Relaxed surfaces of Bi2GaAsTe6 (R-3)

Miller indices refer to the conventional cell with roughly a = 7.4 Å, c = 43.3 Å. A slab's termination, or an adsorbate's site, needn't be the most stable one. Unless it was free, the lattice is the bulk crystal's, which may come from another functional.

A (0001) slab (2 As, 4 Bi, 2 Ga and 12 Te atoms), relaxed in r2SCAN+rVV10:
20
Lattice="7.3731 0 0 -3.6865 6.3853 0 0 0 25.7261" pbc="T T F"
Te -1.193 2.101 7.225
Te 2.464 4.301 7.225
Te -1.27 6.368 7.225
As 0 0 8.151
Bi 3.687 2.128 9.287
Bi 0 4.257 9.309
Ga 0 0 10.619
Te 4.854 0.014 11.239
Te 1.271 2.174 11.239
Te 4.934 4.197 11.239
Te -1.168 2.114 14.487
Te 2.439 4.317 14.487
Te -1.271 6.339 14.487
Ga 3.687 2.128 15.107
Bi 0 0 16.439
Bi 0 4.257 16.417
As 3.687 2.128 17.575
Te 4.88 0.027 18.501
Te 1.27 2.146 18.501
Te 4.909 4.212 18.501

A (0001) slab (2 As, 4 Bi, 2 Ga and 12 Te atoms), relaxed in r2SCAN+rVV10:
20
Lattice="7.3731 0 0 -3.6865 6.3853 0 0 0 25.5665" pbc="T T F"
Te 2.512 0.016 7.211
Te 6.103 2.167 7.211
Te 2.445 4.201 7.211
Ga 0 0 7.862
Bi 3.687 2.128 9.147
Bi 0 4.257 9.119
As 0 0 10.325
Te 1.191 2.12 11.233
Te -2.446 4.294 11.233
Te 1.255 6.357 11.233
Te 2.496 0.009 14.334
Te 6.118 2.157 14.334
Te 2.446 4.22 14.334
As 3.687 2.128 15.242
Bi 0 0 16.42
Bi 0 4.257 16.448
Ga 3.687 2.128 17.704
Te 1.174 2.112 18.355
Te -2.445 4.312 18.355
Te 1.27 6.346 18.355
